Relaxed structures: Fm-3m NaCl(100) on P42/nmc ZrO2(100)

6 cells of NaCl(100) on 5 of ZrO2(100), with [01-3] along [02-1]; the film is strained by +2.4% and −1.2% in the plane and +0.0% along its normal. The learned potential PET-MAD placed the film on the substrate, for up to three pairs of terminations. DFT then relaxed up to 6 Å on each side of the interface, with the rest of the substrate held and the rest of the film rigid, and the same atoms of each slab alone.

The interface (42 Cl, 42 Na, 110 O and 55 Zr atoms), relaxed in r2SCAN+rVV10:
249
Lattice="-7.1917 5.2012 0 -3.5958 -10.4024 0 0 0 51.2" pbc="T T F"
O -5.395 -6.974 6.807
O -8.991 -4.224 6.752
O -5.395 -4.224 6.752
O -1.799 -4.224 6.752
O -8.99 -1.773 6.807
O -5.395 -1.773 6.807
O -1.799 -1.773 6.807
O -5.395 0.977 6.752
O -1.799 0.977 6.752
O -5.395 3.429 6.807
Zr -3.596 -8.295 7.091
Zr -7.192 -3.094 7.091
Zr -3.596 -3.094 7.091
Zr -7.192 2.107 7.091
Zr -3.596 2.107 7.091
Zr -8.989 -5.644 8.357
Zr -5.393 -5.644 8.357
Zr -8.989 -0.442 8.357
Zr -5.393 -0.442 8.357
Zr -1.797 -0.442 8.357
O -3.594 -9.653 8.611
O -7.193 -7.013 8.644
O -3.597 -7.013 8.644
O -7.19 -4.452 8.611
O -3.594 -4.452 8.611
O -7.193 -1.812 8.644
O -3.597 -1.812 8.644
O -7.19 0.749 8.611
O -3.594 0.749 8.611
O -7.193 3.389 8.644
O -8.992 -6.217 10.421
O -5.396 -6.217 10.421
O -8.992 -1.016 10.421
O -5.396 -1.016 10.421
O -1.8 -1.016 10.421
O -5.393 -8.805 10.575
Zr -3.593 -7.856 10.578
O -8.989 -3.604 10.575
O -5.393 -3.604 10.575
O -1.797 -3.604 10.575
Zr -7.189 -2.655 10.578
Zr -3.593 -2.655 10.578
O -5.393 1.598 10.575
Zr -7.189 2.546 10.578
Zr -3.593 2.546 10.578
O -3.596 -9.361 12.263
O -7.192 -6.761 12.263
O -3.596 -6.761 12.263
Zr -8.99 -5.201 12.263
Zr -5.394 -5.201 12.263
Zr -1.798 -5.201 12.263
O -7.192 -4.16 12.263
O -3.596 -4.16 12.263
O -7.192 -1.56 12.263
O -3.596 -1.56 12.263
Zr -5.394 0 12.263
Zr -1.798 0 12.263
O -7.192 1.041 12.263
O -3.596 1.041 12.263
O -7.192 3.642 12.263
O -5.394 -8.843 14.06
Zr -3.596 -7.802 14.06
O -8.99 -6.242 14.06
O -5.394 -6.242 14.06
O -8.99 -3.642 14.06
O -5.394 -3.642 14.06
O -1.798 -3.642 14.06
Zr -7.192 -2.601 14.06
Zr -3.596 -2.601 14.06
O -8.99 -1.041 14.06
O -5.394 -1.041 14.06
O -1.798 -1.041 14.06
O -5.394 1.56 14.06
Zr -7.192 2.601 14.06
Zr -3.596 2.601 14.06
O -3.596 -9.361 15.858
O -7.192 -6.761 15.858
O -3.596 -6.761 15.858
Zr -8.99 -5.201 15.858
Zr -5.394 -5.201 15.858
Zr -1.798 -5.201 15.858
O -7.192 -4.16 15.858
O -3.596 -4.16 15.858
O -7.192 -1.56 15.858
O -3.596 -1.56 15.858
Zr -5.394 0 15.858
Zr -1.798 0 15.858
O -7.192 1.041 15.858
O -3.596 1.041 15.858
O -7.192 3.642 15.858
O -5.394 -8.843 17.656
Zr -3.596 -7.802 17.656
O -8.99 -6.242 17.656
O -5.394 -6.242 17.656
O -8.99 -3.642 17.656
O -5.394 -3.642 17.656
O -1.798 -3.642 17.656
Zr -7.192 -2.601 17.656
Zr -3.596 -2.601 17.656
O -8.99 -1.041 17.656
O -5.394 -1.041 17.656
O -1.798 -1.041 17.656
O -5.394 1.56 17.656
Zr -7.192 2.601 17.656
Zr -3.596 2.601 17.656
O -3.596 -9.361 19.454
O -7.192 -6.761 19.454
O -3.596 -6.761 19.454
Zr -8.99 -5.201 19.454
Zr -5.394 -5.201 19.454
Zr -1.798 -5.201 19.454
O -7.192 -4.16 19.454
O -3.596 -4.16 19.454
O -7.192 -1.56 19.454
O -3.596 -1.56 19.454
Zr -5.394 0 19.454
Zr -1.798 0 19.454
O -7.192 1.041 19.454
O -3.596 1.041 19.454
O -7.192 3.642 19.454
O -5.396 1.608 21.139
O -5.405 -8.827 21.178
Zr -3.607 -7.858 21.174
O -5.384 -6.237 21.243
O -8.988 -3.616 21.202
O -5.386 -3.632 21.232
O -1.793 -3.621 21.201
Zr -7.18 -2.623 21.189
Zr -3.592 -2.628 21.183
Zr -3.601 2.549 21.165
Zr -7.189 2.561 21.183
O -9.037 -6.221 21.266
O -8.931 -1.024 21.275
O -5.396 -1.003 21.289
O -1.819 -1.022 21.284
O -7.194 -6.855 23.009
O -3.577 -6.855 23.014
O -3.647 -9.493 23.054
O -7.22 -4.297 23.062
O -3.539 -4.298 23.08
O -7.123 -1.676 23.083
O -3.639 -1.675 23.057
O -7.132 0.916 23.105
O -3.632 0.917 23.108
O -7.236 3.523 23.088
Zr -9.021 -5.436 23.205
Zr -5.378 -5.433 23.186
Zr -8.936 -0.247 23.227
Zr -1.839 -0.258 23.27
Zr -5.387 -0.293 23.36
Zr -3.626 -8.066 24.638
Zr -3.609 2.365 24.648
Zr -7.215 -2.957 24.667
Zr -3.568 -2.925 24.665
Zr -7.169 2.323 24.71
O -5.382 -6.696 24.8
O -9.039 -4.028 24.845
O -5.39 -4.04 24.809
O -8.964 -1.528 24.824
O -5.366 3.71 24.832
O -1.737 -4.022 24.904
O -1.907 -1.493 24.901
O -1.814 1.189 24.921
O -5.349 -1.542 24.999
O -5.396 1.203 25.008
Na -2.02 -5.526 26.664
Na -9.011 -5.346 26.696
Na -5.355 -5.482 26.766
Na -1.983 -0.049 26.824
Cl -3.542 -7.784 27.268
Cl -6.987 -7.586 27.289
Cl -7.195 -3.523 27.288
Cl -3.559 -3.427 27.34
Na -5.353 -1.532 27.29
Cl -7.311 3.339 27.359
Cl -7.22 -0.072 28.129
Na -5.438 1.668 28.127
Cl -3.646 -0.463 29.402
Na -0.935 -1.649 30.252
Na -6.247 -8.458 30.42
Na -2.746 -6.824 30.425
Cl -5.455 -5.898 30.395
Na -4.604 -3.318 30.401
Cl -3.654 -9.473 30.511
Na -8.128 -5.038 30.594
Cl -5.428 2.696 30.581
Cl -2.043 -4.09 30.666
Cl -7.23 -2.494 30.67
Na -6.671 0.137 30.68
Na -3.683 -9.39 33.316
Cl -2.784 -6.79 33.316
Na -5.481 -5.923 33.316
Cl -8.178 -5.056 33.316
Na -1.885 -4.189 33.316
Cl -4.582 -3.322 33.316
Na -7.279 -2.455 33.316
Cl -0.986 -1.589 33.316
Na -3.683 -0.722 33.316
Cl -6.38 0.145 33.316
Cl -2.784 1.879 33.316
Na -5.481 2.746 33.316
Cl -3.683 -9.39 36.093
Na -2.784 -6.79 36.093
Cl -5.481 -5.923 36.093
Na -8.178 -5.056 36.093
Cl -1.885 -4.189 36.093
Na -4.582 -3.322 36.093
Cl -7.279 -2.455 36.093
Na -0.986 -1.589 36.093
Cl -3.683 -0.722 36.093
Na -6.38 0.145 36.093
Na -2.784 1.879 36.093
Cl -5.481 2.746 36.093
Na -3.683 -9.39 38.87
Cl -2.784 -6.79 38.87
Na -5.481 -5.923 38.87
Cl -8.178 -5.056 38.87
Na -1.885 -4.189 38.87
Cl -4.582 -3.322 38.87
Na -7.279 -2.455 38.87
Cl -0.986 -1.589 38.87
Na -3.683 -0.722 38.87
Cl -6.38 0.145 38.87
Cl -2.784 1.879 38.87
Na -5.481 2.746 38.87
Cl -3.681 -9.389 41.634
Cl -5.479 -5.922 41.634
Cl -1.884 -4.188 41.634
Cl -7.277 -2.454 41.634
Cl -3.681 -0.721 41.634
Cl -5.479 2.747 41.634
Na -2.771 -6.785 41.663
Na -8.165 -5.051 41.663
Na -4.569 -3.317 41.663
Na -0.973 -1.583 41.663
Na -6.367 0.15 41.663
Na -2.771 1.884 41.663
Na -3.677 -9.39 44.368
Na -5.475 -5.923 44.368
Na -1.879 -4.189 44.368
Na -7.273 -2.455 44.368
Na -3.677 -0.722 44.368
Na -5.475 2.746 44.368
Cl -2.78 -6.791 44.474
Cl -8.173 -5.057 44.474
Cl -4.578 -3.324 44.474
Cl -0.982 -1.59 44.474
Cl -6.375 0.144 44.474
Cl -2.78 1.878 44.474

The strained slab of Fm-3m NaCl(100) alone (42 Cl and 42 Na atoms), relaxed in r2SCAN+rVV10:
84
Lattice="-7.1917 5.2012 0 -3.5958 -10.4024 0 0 0 30.24" pbc="T T F"
Cl -2.786 -6.783 6.745
Cl -8.184 -5.05 6.744
Cl -4.583 -3.318 6.739
Cl -0.992 -1.58 6.748
Cl -6.38 0.152 6.743
Cl -2.786 1.885 6.745
Na -5.477 -5.917 6.849
Na -1.879 -4.184 6.849
Na -7.28 -2.451 6.848
Na -3.674 -0.72 6.846
Na -3.685 -9.381 6.854
Na -5.477 2.754 6.853
Na -2.779 -6.779 9.543
Na -8.181 -5.052 9.546
Na -4.589 -3.318 9.541
Na -0.994 -1.58 9.544
Na -6.384 0.15 9.544
Na -2.785 1.883 9.547
Cl -3.689 -9.381 9.581
Cl -5.486 -5.918 9.577
Cl -1.895 -4.188 9.578
Cl -7.283 -2.451 9.578
Cl -3.69 -0.717 9.576
Cl -5.489 2.753 9.58
Na -3.69 -9.381 12.344
Cl -2.791 -6.78 12.344
Na -5.487 -5.913 12.344
Cl -8.184 -5.047 12.344
Na -1.892 -4.18 12.344
Cl -4.589 -3.313 12.344
Na -7.285 -2.446 12.344
Cl -0.993 -1.579 12.344
Na -3.69 -0.712 12.344
Cl -6.387 0.155 12.344
Cl -2.791 1.888 12.344
Na -5.487 2.755 12.344
Cl -3.69 -9.381 15.12
Na -2.791 -6.78 15.12
Cl -5.487 -5.913 15.12
Na -8.184 -5.047 15.12
Cl -1.892 -4.18 15.12
Na -4.589 -3.313 15.12
Cl -7.285 -2.446 15.12
Na -0.993 -1.579 15.12
Cl -3.69 -0.712 15.12
Na -6.387 0.155 15.12
Na -2.791 1.888 15.12
Cl -5.487 2.755 15.12
Na -3.69 -9.381 17.897
Cl -2.791 -6.78 17.897
Na -5.487 -5.913 17.897
Cl -8.184 -5.047 17.897
Na -1.892 -4.18 17.897
Cl -4.589 -3.313 17.897
Na -7.285 -2.446 17.897
Cl -0.993 -1.579 17.897
Na -3.69 -0.712 17.897
Cl -6.387 0.155 17.897
Cl -2.791 1.888 17.897
Na -5.487 2.755 17.897
Cl -3.688 -9.38 20.661
Na -2.777 -6.775 20.691
Cl -5.486 -5.912 20.661
Na -8.171 -5.041 20.691
Cl -1.89 -4.178 20.661
Na -4.575 -3.308 20.691
Cl -7.284 -2.445 20.661
Na -0.979 -1.574 20.691
Cl -3.688 -0.711 20.661
Na -6.373 0.16 20.691
Na -2.777 1.893 20.691
Cl -5.486 2.756 20.661
Na -3.683 -9.381 23.395
Na -5.481 -5.914 23.395
Na -1.885 -4.18 23.395
Na -7.279 -2.446 23.395
Na -3.683 -0.712 23.395
Na -5.481 2.755 23.395
Cl -2.786 -6.782 23.501
Cl -8.18 -5.048 23.501
Cl -4.584 -3.314 23.501
Cl -0.988 -1.581 23.501
Cl -6.382 0.153 23.501
Cl -2.786 1.887 23.501
